Relaxed surfaces of Ba2Cu3O6 (P42212)

Miller indices refer to the conventional cell with roughly a = 6.4 Å, c = 8.2 Å. A slab's termination, or an adsorbate's site, needn't be the most stable one. Unless it was free, the lattice is the bulk crystal's, which may come from another functional.

A (100) slab (8 Ba, 12 Cu and 24 O atoms, net moment 4 μB), relaxed in r2SCAN:
44
Lattice="6.4226 0 0 0 8.2009 0 0 0 27.4986" pbc="T T F"
O 4.182 2.351 8.111
O 4.207 7.858 8.157
O 4.43 5.151 8.474
Cu 3.235 1.018 8.84
Cu 3.228 3.761 8.881
Cu 3.231 6.487 8.884
Ba 6.338 3.162 9.105
Ba 6.342 6.946 9.175
O 2.071 5.154 9.479
O 2.28 7.883 9.638
O 2.296 2.329 9.687
O 5.643 1.522 11.23
O 5.55 4.167 11.393
O 5.325 6.878 11.535
Ba 3.177 0.926 12.05
Ba 3.192 5.172 12.093
Cu 6.403 0.096 12.262
Cu 0 2.81 12.263
Cu 6.404 5.555 12.28
O 1.083 6.881 12.948
O 0.89 4.171 13.111
O 0.812 1.508 13.243
O 4.023 2.592 14.255
O 4.102 8.131 14.388
O 4.294 5.42 14.551
Cu 3.211 1.291 15.235
Cu 3.192 4.005 15.236
Cu 3.192 6.746 15.219
Ba 6.388 3.175 15.449
Ba 6.403 7.129 15.405
O 2.114 5.423 15.963
O 2.338 8.135 16.106
O 2.431 2.578 16.269
O 5.508 1.771 17.812
O 5.492 4.418 17.86
O 5.282 7.148 18.02
Ba 3.131 5.356 18.324
Ba 3.127 0.939 18.394
Cu 0.017 0.339 18.617
Cu 0.019 5.814 18.615
Cu 0.023 3.083 18.659
O 1.219 7.15 19.025
O 0.996 4.443 19.342
O 0.971 1.75 19.387

A (212) slab (20 Ba, 30 Cu and 60 O atoms, net moment 9.2 μB), relaxed in r2SCAN with the first 36 atoms held:
110
Lattice="10.4165 0 0 -3.96 13.8046 0 0 0 27.3572" pbc="T T F"
Cu 1.592 1.951 11.615
O 0.302 6.286 11.797
O 4.408 10.047 11.829
O 3.252 1.243 11.881
Cu -1.464 5.556 12.007
O 7.358 4.49 12.116
Cu 5.897 9.162 12.4
O 8.29 -0.001 12.605
O 1.979 3.245 12.84
Cu 2.84 12.767 12.791
O 7.506 8.416 12.867
O 1.231 11.903 12.958
Cu 3.745 2.568 13.183
O 2.298 7.038 13.409
O 6.44 10.525 13.5
Cu 0.689 6.174 13.576
O 5.34 1.714 13.831
Ba -0.657 2.8 13.771
Ba 6.166 6.251 13.772
Ba 2.571 9.702 13.771
Ba -1.022 13.153 13.772
O -0.971 5.475 13.863
Cu -2.368 9.779 13.967
O 0.302 0.31 14.149
O 4.408 4.071 14.182
O -0.708 9.072 14.234
Cu 4.993 13.385 14.36
O 3.398 12.318 14.469
Cu 5.897 3.186 14.752
O 4.33 7.827 14.958
Cu 2.84 6.791 15.143
O 7.506 2.44 15.219
O -1.981 11.074 15.193
O 1.231 5.927 15.31
Cu -0.215 10.397 15.536
O 2.298 1.062 15.762
O 6.042 0.321 8.15
O -2.061 12.031 8.111
Cu 6.727 11.212 8.284
O 5.107 10.478 8.402
Ba 3.297 0.698 8.649
Cu 7.602 0.98 8.561
Ba -0.689 5.274 8.551
O 6.359 5.411 8.715
O 1.627 5.869 8.731
O 3.546 3.178 8.825
Cu 4.956 4.194 8.777
Ba 2.816 11.545 8.764
O -0.03 7.776 8.924
Ba 6.096 8.067 8.898
O 9.143 0.055 9.163
Cu 1.717 7.574 9.246
O 8.43 2.44 9.426
O 0.204 12.231 9.514
O 3.51 7.324 9.618
Cu -1.439 11.46 9.701
O -2.889 10.371 9.88
Cu 9.872 1.503 9.994
O 2.106 9.235 10.221
Cu 6.811 5.06 10.446
O 8.253 6.16 10.411
O 1.032 0.653 10.466
O 5.31 4.095 10.618
Cu 3.749 8.635 10.795
Ba 2.718 5.013 10.88
O 2.321 12.963 11.049
O 0.073 2.823 11.105
Ba -0.736 8.662 11.16
Cu 0.705 12.105 11.237
Ba 6.02 12.26 11.217
Ba 6.49 1.861 11.352
O 5.304 7.798 11.39
O -0.927 11.338 11.493
Cu 0.693 0.23 15.927
O 6.459 4.527 15.872
Ba 6.195 0.269 16.113
Ba 2.497 3.72 16.128
O 1.283 9.559 16.103
O 6.645 7.95 16.214
Ba 5.941 10.645 16.204
O 5.493 13.31 16.191
Cu 8.081 3.744 16.314
O -0.754 2.87 16.595
Cu 5.03 7.245 16.579
Ba -0.686 7.397 16.741
O 0.299 11.74 16.655
O 3.428 6.426 16.842
Cu 1.897 10.96 17.136
O 4.332 1.967 17.355
Cu 2.873 0.859 17.516
O 3.515 10.2 17.474
O 8.447 4.936 17.628
O 1.255 0.013 17.656
Cu -0.319 4.138 17.97
O -2.208 9.357 18.044
Cu 6.936 8.149 18.122
O 2.452 12.346 18.147
O 5.538 6.94 18.329
Ba 5.958 4.235 18.406
Ba 9.276 0.859 18.5
O 1.38 3.829 18.537
Cu 4.159 11.679 18.545
O 6.826 1.731 18.657
Ba -1.797 11.701 18.79
Cu 5.166 1.051 18.887
Cu 1.19 5.576 18.888
O 0.931 7.3 18.882
Ba 3.153 8.17 18.92
O 5.846 11.937 18.972
O 3.512 0.286 19.113

A (212) slab (20 Ba, 30 Cu and 60 O atoms, net moment 9.8 μB), relaxed in r2SCAN with the first 36 atoms held:
110
Lattice="10.4165 0 0 -3.96 13.8046 0 0 0 27.3572" pbc="T T F"
Cu 1.592 1.951 11.615
O 0.302 6.286 11.797
O 4.408 10.047 11.829
O 3.252 1.243 11.881
Cu -1.464 5.556 12.007
O 7.358 4.49 12.116
Cu 5.897 9.162 12.4
O 8.29 -0.001 12.605
O 1.979 3.245 12.84
Cu 2.84 12.767 12.791
O 7.506 8.416 12.867
O 1.231 11.903 12.958
Cu 3.745 2.568 13.183
O 2.298 7.038 13.409
O 6.44 10.525 13.5
Cu 0.689 6.174 13.576
O 5.34 1.714 13.831
Ba -0.657 2.8 13.771
Ba 6.166 6.251 13.772
Ba 2.571 9.702 13.771
Ba -1.022 13.153 13.772
O -0.971 5.475 13.863
Cu -2.368 9.779 13.967
O 0.302 0.31 14.149
O 4.408 4.071 14.182
O -0.708 9.072 14.234
Cu 4.993 13.385 14.36
O 3.398 12.318 14.469
Cu 5.897 3.186 14.752
O 4.33 7.827 14.958
Cu 2.84 6.791 15.143
O 7.506 2.44 15.219
O -1.981 11.074 15.193
O 1.231 5.927 15.31
Cu -0.215 10.397 15.536
O 2.298 1.062 15.762
O -2.049 12.031 8.11
O 6.023 0.324 8.171
Cu 6.737 11.214 8.281
O 5.126 10.471 8.389
Ba 3.311 0.685 8.639
Cu 7.585 0.991 8.578
Ba -0.645 5.177 8.639
O 3.522 3.184 8.711
Cu 4.936 4.19 8.733
O 6.337 5.397 8.716
O 1.664 5.828 8.79
Ba 2.833 11.569 8.766
O -0.014 7.723 8.945
Ba 6.117 8.049 8.896
O 9.124 0.049 9.18
Cu 1.737 7.55 9.252
O 8.441 2.451 9.421
O 0.213 12.219 9.512
O 3.535 7.331 9.604
Cu -1.432 11.456 9.7
O -2.885 10.372 9.877
Cu 9.87 1.499 9.994
O 2.116 9.231 10.202
O 8.235 6.155 10.414
O 1.031 0.649 10.469
Cu 6.787 5.05 10.451
O 5.285 4.08 10.622
Cu 3.759 8.641 10.783
Ba 2.768 5.063 10.959
O 0.074 2.825 11.099
O 2.319 12.967 11.053
Ba -0.734 8.655 11.153
Cu 0.708 12.102 11.237
Ba 6.026 12.26 11.224
Ba 6.492 1.871 11.359
O 5.306 7.797 11.388
O -0.922 11.332 11.49
Cu 0.694 0.229 15.928
O 6.46 4.528 15.872
Ba 6.186 0.269 16.112
Ba 2.499 3.722 16.126
O 1.286 9.559 16.106
O 6.646 7.947 16.214
Ba 5.943 10.638 16.204
O 5.494 13.305 16.184
Cu 8.081 3.743 16.314
O -0.753 2.869 16.595
Cu 5.03 7.244 16.579
Ba -0.686 7.4 16.736
O 0.302 11.745 16.656
O 3.428 6.425 16.843
Cu 1.899 10.961 17.136
O 4.331 1.971 17.356
Cu 2.872 0.863 17.518
O 3.517 10.199 17.474
O 8.448 4.936 17.628
O 1.254 0.017 17.657
Cu -0.319 4.138 17.969
O -2.205 9.353 18.044
Cu 6.938 8.146 18.122
O 2.458 12.348 18.145
O 5.537 6.94 18.329
Ba 5.959 4.241 18.406
Ba 9.271 0.856 18.498
O 1.382 3.832 18.537
Cu 4.163 11.677 18.541
O 6.825 1.735 18.659
Ba -1.787 11.7 18.778
Cu 5.164 1.057 18.889
Cu 1.189 5.576 18.892
O 0.928 7.299 18.887
Ba 3.153 8.17 18.917
O 5.852 11.937 18.962
O 3.51 0.293 19.115

A (103) slab (20 Ba, 30 Cu and 60 O atoms, net moment 2 μB), relaxed in r2SCAN with the first 44 atoms held:
110
Lattice="6.4226 0 0 0 20.9405 0 0 0 28.3777" pbc="T T F"
O 1.032 1.955 11.908
O 2.346 5.371 12.012
O 2.455 12.17 12.016
Ba 0 13.281 11.989
O 0.865 15.841 12.012
O 2.179 19.458 12.031
O 0.756 8.733 12.14
Ba 3.211 17.038 12.616
Cu 0 3.212 12.931
Cu 3.211 6.701 12.931
Cu 0 10.192 12.932
Cu 3.211 13.682 12.931
Cu 0 17.172 12.931
Cu 3.211 20.662 12.932
Ba 0 20.796 13.246
O 3.967 8.161 13.723
O 5.667 4.723 13.846
O 5.39 18.377 13.831
O 4.076 1.053 13.85
Ba 3.211 3.613 13.874
O 5.558 11.523 13.85
O 4.244 14.939 13.955
O 1.032 16.985 14.423
O 2.455 6.261 14.531
Ba 0 7.371 14.504
O 0.865 9.931 14.528
O 2.179 13.548 14.547
O 2.346 20.401 14.528
O 0.756 2.823 14.655
Ba 3.211 11.128 15.131
Cu 3.211 0.792 15.446
Cu 0 4.283 15.447
Cu 3.211 7.772 15.447
Cu 0 11.262 15.446
Cu 3.211 14.753 15.447
Cu 0 18.243 15.447
Ba 0 14.887 15.762
O 3.967 2.251 16.238
O 5.39 12.467 16.346
O 5.558 5.613 16.365
O 4.076 16.084 16.365
Ba 3.211 18.644 16.389
O 5.667 19.754 16.362
O 4.244 9.029 16.47
O 4.205 2.622 7.463
Cu 5.569 1.791 8.22
Cu 4.033 4.203 8.235
Ba 6.209 12.254 8.543
O 3.88 13.17 8.848
Cu 5.07 7.622 8.898
O 5.595 16.49 8.873
O 3.859 19.976 8.927
O 4.422 5.905 8.957
Ba 3.146 15.703 8.967
O 5.188 9.439 9.097
O 0.35 0.862 9.175
Ba 6.25 19 9.25
O 2.629 4.238 9.547
Ba 2.81 1.479 9.62
O 0.406 7.65 9.643
O 1.941 11.485 9.623
O 0.728 14.479 9.721
O 2.331 17.982 9.901
Cu 3.021 12.724 10.343
Ba 0.298 5.228 10.355
Cu 6.403 16.003 10.38
Cu 6.123 1.967 10.5
Cu 3.382 5.6 10.475
Cu 6.269 9.103 10.534
Cu 3.146 19.469 10.46
Ba 3.085 9.648 11.012
O 3.94 14.043 11.306
O 5.55 17.384 11.337
O 4.081 7.012 11.36
O 5.635 10.592 11.357
O 4.128 20.818 11.37
O 5.306 3.327 11.513
O 2.094 7.657 16.864
O 2.424 0.392 17.021
O 0.87 3.972 17.018
O 0.917 11.106 17.008
O 2.338 14.541 17.041
O 0.729 17.881 17.072
Ba 6.296 1.336 17.365
Cu 3.058 1.881 17.844
Cu 0.171 5.384 17.902
Cu 2.912 9.017 17.878
Cu 6.358 12.456 17.918
Ba 3.509 5.756 18.023
Cu 3.192 15.921 17.997
Cu 6.233 19.201 18.035
O 5.543 13.942 18.477
O 3.617 3.334 18.734
O 3.939 17.446 18.656
O 5.84 6.746 18.83
Ba 6.021 9.505 18.758
O 5.152 20.439 18.755
Ba 3.038 12.924 19.128
O 3.561 10.122 19.203
O 1.977 1.545 19.28
O 1.21 5.079 19.421
Ba 6.358 16.222 19.411
Cu 1.859 3.362 19.479
O 0.648 11.948 19.451
O 2.384 15.435 19.504
O 0.668 18.755 19.53
Ba 2.998 19.67 19.835
Cu 0.821 6.781 20.143
Cu 2.358 9.193 20.158
O 0.994 8.362 20.915

A (103) slab (20 Ba, 30 Cu and 60 O atoms, net moment 6 μB), relaxed in r2SCAN with the first 44 atoms held:
110
Lattice="6.4226 0 0 0 20.9405 0 0 0 28.3777" pbc="T T F"
O 1.032 1.955 11.908
O 2.346 5.371 12.012
O 2.455 12.17 12.016
Ba 0 13.281 11.989
O 0.865 15.841 12.012
O 2.179 19.458 12.031
O 0.756 8.733 12.14
Ba 3.211 17.038 12.616
Cu 0 3.212 12.931
Cu 3.211 6.701 12.931
Cu 0 10.192 12.932
Cu 3.211 13.682 12.931
Cu 0 17.172 12.931
Cu 3.211 20.662 12.932
Ba 0 20.796 13.246
O 3.967 8.161 13.723
O 5.667 4.723 13.846
O 5.39 18.377 13.831
O 4.076 1.053 13.85
Ba 3.211 3.613 13.874
O 5.558 11.523 13.85
O 4.244 14.939 13.955
O 1.032 16.985 14.423
O 2.455 6.261 14.531
Ba 0 7.371 14.504
O 0.865 9.931 14.528
O 2.179 13.548 14.547
O 2.346 20.401 14.528
O 0.756 2.823 14.655
Ba 3.211 11.128 15.131
Cu 3.211 0.792 15.446
Cu 0 4.283 15.447
Cu 3.211 7.772 15.447
Cu 0 11.262 15.446
Cu 3.211 14.753 15.447
Cu 0 18.243 15.447
Ba 0 14.887 15.762
O 3.967 2.251 16.238
O 5.39 12.467 16.346
O 5.558 5.613 16.365
O 4.076 16.084 16.365
Ba 3.211 18.644 16.389
O 5.667 19.754 16.362
O 4.244 9.029 16.47
O 4.277 2.668 7.451
Cu 5.602 1.783 8.208
Cu 4.005 4.223 8.242
Ba 6.211 12.265 8.538
O 3.879 13.171 8.848
O 4.347 5.951 8.929
Cu 5.09 7.631 8.887
O 5.593 16.493 8.875
O 3.859 19.999 8.928
Ba 3.145 15.705 8.97
O 5.199 9.449 9.093
O 0.366 0.854 9.184
Ba 6.247 19.005 9.254
O 2.581 4.263 9.542
Ba 2.826 1.499 9.633
O 0.426 7.67 9.629
O 1.938 11.488 9.623
O 0.726 14.482 9.72
O 2.333 17.992 9.891
Cu 3.021 12.725 10.343
Ba 0.26 5.259 10.386
Cu 6.402 16.004 10.381
Cu 6.13 1.971 10.496
Cu 3.351 5.62 10.462
Cu 6.278 9.112 10.531
Cu 3.144 19.479 10.457
Ba 3.086 9.645 11
O 3.94 14.044 11.305
O 5.55 17.385 11.337
O 4.083 7.007 11.358
O 5.632 10.593 11.358
O 4.126 20.823 11.371
O 5.301 3.32 11.513
O 2.09 7.664 16.864
O 2.421 0.391 17.019
O 0.871 3.977 17.019
O 0.915 11.101 17.007
O 2.338 14.54 17.041
O 0.729 17.881 17.072
Ba 6.297 1.339 17.378
Cu 3.066 1.872 17.847
Cu 0.14 5.364 17.916
Cu 2.919 9.013 17.882
Cu 6.356 12.446 17.92
Ba 3.471 5.725 17.991
Cu 3.19 15.92 17.997
Cu 6.232 19.2 18.035
O 5.544 13.932 18.487
O 3.637 3.314 18.748
Ba 6.037 9.485 18.745
O 3.938 17.443 18.658
O 5.793 6.721 18.835
O 5.149 20.437 18.755
Ba 3.036 12.92 19.124
O 3.578 10.13 19.194
O 1.988 1.536 19.285
O 1.136 5.033 19.449
Ba 6.356 16.219 19.408
Cu 1.878 3.353 19.491
O 0.648 11.925 19.45
O 2.381 15.432 19.503
O 0.667 18.753 19.53
Ba 3 19.66 19.84
Cu 0.793 6.761 20.135
Cu 2.391 9.201 20.17
O 1.066 8.316 20.927

A (111) slab (12 Ba, 18 Cu and 36 O atoms, net moment 4 μB), relaxed in r2SCAN with the first 24 atoms held:
66
Lattice="9.0829 0 0 4.5415 9.3744 0 0 0 27.5333" pbc="T T F"
O 4.346 5.616 11.687
Cu 9.083 8.561 11.873
O 8.887 2.132 12.059
O 3.277 0.536 12.397
Ba 6.812 4.77 12.369
Cu 9.083 0.382 12.535
O 5.806 0.347 12.739
O 4.541 7.969 12.943
Cu 4.541 1.579 13.198
O 9.278 4.641 13.448
Ba 11.354 6.565 13.363
O 3.318 2.774 13.859
O 5.765 2.774 13.859
Cu 9.083 2.774 13.859
O 9.278 0.907 14.271
Ba 6.812 8.357 14.356
Cu 4.541 3.969 14.521
O 9.083 6.954 14.776
O 5.806 5.201 14.98
Cu 9.083 5.166 15.184
Ba 6.812 0.778 15.35
O 3.277 5.012 15.322
O 8.887 3.416 15.66
Cu 4.541 6.361 15.846
O 2.49 1.475 8.018
Ba 11.579 6.029 8.138
Cu 9.938 2.113 8.197
O 8.19 2.419 8.358
O 3.568 3.954 8.501
Cu 3.889 2.194 8.995
Cu 8.776 3.93 9.138
Ba 6.805 8.57 9.246
O 4.432 0.52 9.437
O 4.49 6.748 9.46
Cu 4.594 4.818 9.914
O 10.124 5.047 9.889
O 7.634 5.265 9.882
Ba 6.799 1.153 10.197
O 4.888 3.003 10.394
Cu 8.974 6.249 10.56
O 4.594 9.134 10.791
O 10.273 7.403 11.132
Cu 4.483 7.349 11.192
Ba 2.207 3.1 11.405
O 7.798 7.351 11.426
Ba 2.251 2.656 16.211
O 12.447 7.882 16.216
O 9.069 9.206 16.227
Cu 9.045 7.418 16.571
O 5.757 7.57 16.81
O 8.892 5.648 16.921
Cu 4.573 8.94 17.085
Ba 6.731 3.805 17.316
O 8.072 1.057 17.591
O 4.638 2.065 17.748
O 1.322 0.594 17.889
Cu 4.498 0.294 18.021
O 3.066 4.008 18.318
O 8.975 7.85 18.344
Cu 9.355 1.901 18.664
Cu 3.274 2.38 19.017
O 8.384 3.366 19.069
Ba 10.176 5.091 19.19
Ba 6.687 8.19 19.336
O 3.797 0.724 19.645
O 1.612 2.462 19.805

A (301) slab (20 Ba, 30 Cu and 60 O atoms, net moment 6 μB), relaxed in r2SCAN with the first 46 atoms held:
110
Lattice="6.4226 0 0 0 25.4272 0 0 0 27.4305" pbc="T T F"
O 5.39 13.051 11.586
O 2.179 20.223 11.702
Ba 3.211 11.271 11.903
O 0.756 7.439 11.969
Cu 0 11.602 11.989
O 5.667 15.896 12.043
Cu 3.211 24.316 11.989
O 4.244 3.113 12.31
Ba 0 0.543 12.421
O 0.865 10.062 12.481
O 2.346 22.775 12.481
Cu 3.211 1.534 12.68
Cu 0 14.248 12.68
O 4.076 5.72 12.878
Ba 3.211 15.239 12.938
O 5.558 18.434 12.878
O 1.032 12.669 13.049
O 2.455 25.313 13.316
Cu 3.211 4.18 13.37
O 3.967 8.342 13.39
Cu 0 16.893 13.37
Ba 0 4.51 13.457
O 5.39 20.986 13.657
O 2.179 2.731 13.773
O 0.756 15.374 14.041
Ba 3.211 19.206 13.974
Cu 3.211 6.823 14.06
Cu 0 19.537 14.06
O 5.667 23.831 14.114
O 4.244 11.047 14.382
Ba 0 8.478 14.492
O 2.346 5.283 14.552
O 0.865 17.997 14.552
Cu 3.211 9.469 14.751
Cu 0 22.183 14.751
O 5.558 0.941 14.95
O 4.076 13.655 14.95
Ba 3.211 23.174 15.01
O 1.032 20.604 15.12
O 2.455 7.821 15.388
Cu 3.211 12.115 15.442
Cu 0 24.828 15.442
Ba 0 12.445 15.528
O 3.967 16.277 15.461
O 5.39 3.494 15.729
O 2.179 10.666 15.845
O 5.333 25.376 8.223
Cu 0.003 23.962 8.677
O 5.35 2.651 8.801
Ba 3.096 24.22 8.774
O 1.047 22.583 8.972
Cu 6.274 1.137 9.22
O 4.446 15.243 9.195
Ba 0.046 13.274 9.301
Cu 3.216 13.877 9.521
O 4.125 18.019 9.547
O 2.318 12.362 9.728
O 5.091 5.191 9.774
Cu 6.271 3.788 9.895
Cu 3.226 16.473 9.915
O 0.872 25.209 9.858
Ba 3.178 3.176 9.955
O 1.908 15.176 10.078
Ba 0.005 17.194 10.06
O 5.401 7.943 10.246
O 4.149 20.593 10.228
O 0.783 2.287 10.298
Cu 3.206 19.111 10.642
Cu 6.283 6.364 10.653
O 1.017 4.883 10.831
O 5.565 10.539 10.791
Ba 3.158 7.001 10.86
O 4.151 23.197 10.875
O 2.375 17.578 11.19
Ba 0 21.726 11.164
O 3.955 0.408 11.327
Cu 6.365 8.987 11.328
Cu 3.21 21.688 11.313
Cu 6.421 2.029 16.118
Cu 3.153 14.73 16.103
O 0.744 23.308 16.103
O 5.586 6.139 16.241
Ba 3.211 1.991 16.266
O 0.94 0.519 16.556
O 2.354 13.178 16.64
Ba 6.369 16.716 16.571
O 4.228 18.834 16.599
Cu 6.417 4.606 16.788
Cu 3.071 17.352 16.777
O 3.995 21.43 17.133
O 0.938 3.124 17.203
O 2.19 15.774 17.184
Ba 3.216 6.523 17.37
O 5.119 8.541 17.353
Cu 0.015 7.244 17.515
Cu 3.06 19.928 17.535
Ba 6.389 20.54 17.475
O 4.083 23.935 17.572
O 5.53 11.354 17.702
O 1.88 18.525 17.656
O 0.914 5.698 17.884
Cu 0.005 9.84 17.909
Ba 3.258 10.442 18.129
O 1.235 8.474 18.235
Cu 3.062 22.579 18.21
O 4.258 1.133 18.458
O 2.138 21.066 18.63
Ba 6.307 24.923 18.657
Cu 3.214 25.182 18.754
O 2.122 23.768 19.208

A (112) slab (16 Ba, 24 Cu and 48 O atoms, net moment 8 μB), relaxed in r2SCAN with the first 40 atoms held:
88
Lattice="9.0829 0 0 0 12.2374 0 0 0 29.1506" pbc="T T F"
Cu 4.541 3.957 12.04
Cu 4.541 10.076 12.04
O 7.818 3.767 12.12
O 4.541 5.781 12.234
Ba 6.812 1.126 12.292
Ba 2.271 7.245 12.292
O 0.195 9.092 12.837
Cu 0 4.873 13.054
Cu 0 10.992 13.054
O 3.318 10.992 13.054
O 5.765 10.992 13.054
O 0.195 0.654 13.271
Ba 2.271 2.501 13.815
Ba 6.812 8.62 13.815
O 4.541 3.965 13.873
O 7.818 5.979 13.987
Cu 4.541 5.788 14.067
Cu 4.541 11.907 14.067
O 1.264 5.689 14.249
O 4.346 7.598 14.185
O 5.806 0.686 14.902
O 8.887 11.014 14.965
Cu 0 0.587 15.083
Cu 0 6.705 15.083
O 3.277 0.396 15.164
O 0 2.41 15.277
Ba 6.812 3.874 15.336
Ba 2.271 9.993 15.336
O 4.737 5.721 15.88
Cu 4.541 1.502 16.097
O 1.223 7.621 16.097
Cu 4.541 7.621 16.097
O 7.86 7.621 16.097
O 4.737 9.52 16.314
O 0 0.594 16.917
Ba 2.271 5.249 16.858
Ba 6.812 11.368 16.858
O 3.277 2.608 17.03
Cu 0 2.418 17.111
Cu 0 8.536 17.111
O 8.268 0.222 7.891
O 9.051 5.652 8.814
Cu 8.922 1.404 8.925
Cu 9.005 7.366 9.107
Ba 6.763 10.882 9.145
Ba 2.356 4.716 9.23
O 8.759 9.167 9.248
O 4.163 6.586 9.391
O 1.2 2.279 9.862
O 4.875 0.211 9.99
O 7.783 2.292 10.08
Cu 4.71 1.967 10.163
O 4.657 3.812 10.215
Ba 6.708 5.427 10.177
Cu 4.516 8.096 10.185
Ba 2.346 11.917 10.607
Cu 0.018 3.106 10.988
O 8.977 7.36 10.972
Cu 8.959 9.168 11.038
O 3.286 9.372 10.951
O 5.793 9.134 11.135
O 8.914 10.996 11.208
O 1.27 4.103 11.878
O 4.308 2.146 12.047
O 8.85 4.229 17.104
O 5.811 2.272 17.273
O 4.372 7.616 17.943
O 1.252 9.478 18.016
Cu 4.418 9.445 18.112
Cu 4.559 3.269 18.162
O 7.827 9.24 18.199
O 4.436 11.252 18.178
Ba 6.888 6.695 18.544
O 0.115 2.563 18.936
Ba 2.167 0.948 18.973
Cu 0.169 4.409 18.988
Cu 9.057 10.517 18.966
O 3.242 4.083 19.07
O 0.334 6.165 19.16
O 5.741 4.096 19.289
O 8.704 12.027 19.76
Ba 6.897 1.659 19.92
O 4.218 9.446 19.903
Ba 2.222 7.73 20.005
Cu 4.464 11.246 20.044
Cu 4.38 4.971 20.226
O 4.51 0.723 20.336
O 3.727 6.153 21.26

A (101) slab (12 Ba, 18 Cu and 36 O atoms, net moment 6 μB), relaxed in r2SCAN with the first 22 atoms held:
66
Lattice="6.4226 0 0 0 10.4165 0 0 0 29.7061" pbc="T T F"
Ba 3.211 0.075 12.956
O 2.346 3.943 13.006
O 0.865 9.151 13.006
Cu 0 0.344 13.167
Cu 3.211 5.552 13.167
O 3.967 7.212 13.156
O 5.39 1.834 13.374
Ba 0 6.898 14.221
O 1.032 0.901 14.564
O 2.455 5.939 14.782
Cu 0 2.496 14.853
O 5.667 4.262 14.924
Cu 3.211 7.705 14.853
O 4.244 9.3 15.142
Ba 3.211 3.303 15.485
O 2.179 8.368 16.332
O 0.756 2.989 16.55
Cu 0 4.649 16.539
Cu 3.211 9.858 16.539
O 4.076 1.05 16.7
O 5.558 6.258 16.7
Ba 0 10.126 16.75
Ba 3.116 3.614 7.916
O 1.92 8.477 8.024
O 0.845 2.589 8.134
Cu 3.029 9.802 8.161
O 4.035 0.916 8.313
Cu 6.385 4.107 8.423
O 5.25 5.574 8.623
Ba 0.092 0.073 8.836
O 1.17 5.056 9.594
Cu 6.383 6.42 9.817
Cu 3.31 1.271 9.956
O 5.555 8.06 9.969
O 4.205 2.876 10.081
Ba 3.124 7.163 10.061
O 2.549 10.055 10.079
O 2.286 1.933 11.346
O 0.779 6.97 11.391
Cu 3.246 3.46 11.517
Cu 6.403 8.607 11.491
Ba 0.027 3.544 11.631
O 5.603 10.253 11.602
O 4.128 5.042 11.678
O 0.916 5.159 18.028
Ba 3.239 6.657 18.075
O 2.392 10.365 18.104
Cu 3.191 1.594 18.215
Cu 0.035 6.741 18.189
O 3.99 3.232 18.315
O 5.497 8.269 18.36
O 5.761 0.146 19.627
Ba 6.336 3.038 19.645
O 0.994 7.325 19.625
O 2.344 2.141 19.737
Cu 0.098 8.93 19.75
Cu 3.171 3.781 19.889
O 4.381 5.145 20.112
Ba 3.304 10.129 20.871
O 2.038 4.628 21.083
Cu 3.174 6.094 21.283
O 0.824 9.285 21.393
Cu 6.24 0.399 21.546
O 4.056 7.612 21.572
O 5.132 1.724 21.682
Ba 6.327 6.587 21.79

A (001) slab (16 Ba, 24 Cu and 48 O atoms, net moment 11.4 μB), relaxed in r2SCAN with the first 38 atoms held:
88
Lattice="9.0829 0 0 0 9.0829 0 0 0 32.2018" pbc="T T F"
Ba 2.271 2.271 13.025
Ba 6.812 6.812 13.025
Cu 4.541 0 13.367
O 7.818 0.195 13.434
O 5.806 4.346 13.434
Cu 0 4.541 13.367
O 3.277 4.737 13.434
O 1.264 8.887 13.434
Cu 0 0 14.735
O 4.346 1.264 14.667
O 0.195 3.277 14.667
Cu 4.541 4.541 14.735
O 8.887 5.806 14.667
O 4.737 7.818 14.667
Ba 6.812 2.271 15.076
Ba 2.271 6.812 15.076
O 1.223 0 16.101
Cu 4.541 0 16.101
O 7.86 0 16.101
Cu 0 4.541 16.101
O 3.318 4.541 16.101
O 5.765 4.541 16.101
Ba 2.271 2.271 17.125
Ba 6.812 6.812 17.125
Cu 0 0 17.467
O 4.737 1.264 17.535
O 8.887 3.277 17.535
Cu 4.541 4.541 17.467
O 0.195 5.806 17.535
O 4.346 7.818 17.535
Cu 4.541 0 18.835
O 1.264 0.195 18.767
O 3.277 4.346 18.767
Cu 0 4.541 18.835
O 5.806 4.737 18.767
O 7.818 8.887 18.767
Ba 6.812 2.271 19.177
Ba 2.271 6.812 19.177
O 7.892 7.643 7.907
Ba 2.437 0.719 8.34
O 2.907 3.163 8.265
Cu 1.529 4.209 8.726
Ba 6.042 6.475 9.258
Cu 8.779 8.1 9.315
O 4.728 1.405 9.389
O 0.102 3.164 9.435
O 0.542 5.651 9.393
O 4.006 7.951 9.381
Cu 4.12 3.18 9.723
O 0.978 8.915 10.369
Cu 4.502 0.089 10.64
Ba 7.124 1.948 10.644
O 5.647 4.132 10.669
Cu 0.061 4.467 10.691
O 7.536 8.288 10.772
O 3.169 4.347 10.888
Ba 2.294 6.783 11.171
O 4.628 1.264 12.047
O 9.014 5.738 12.009
O 4.58 7.886 11.979
Cu 8.998 8.867 11.972
O 8.994 3.27 12.075
Cu 4.52 4.395 12.074
O 4.631 7.811 20.127
Cu 0.021 8.937 20.128
O 4.61 1.196 20.193
O 9.044 3.345 20.223
Cu 4.627 4.326 20.23
O 8.996 5.805 20.155
Ba 2.247 2.241 21.031
O 1.372 8.889 21.314
O 6.088 3.746 21.43
O 7.977 8.673 21.532
Cu 4.48 9.009 21.51
Cu 0.039 4.631 21.562
Ba 6.5 6.489 21.558
O 3.564 4.374 21.833
Cu 0.421 7.722 22.479
O 3.999 1.109 22.808
O 0.535 3.409 22.821
O 8.896 5.947 22.812
O 4.439 7.706 22.766
Ba 7.583 1.934 22.943
Cu 4.846 3.558 22.887
Cu 3.012 8.751 23.476
Ba 2.104 5.261 23.861
O 1.635 7.704 23.937
O 5.733 3.102 24.295
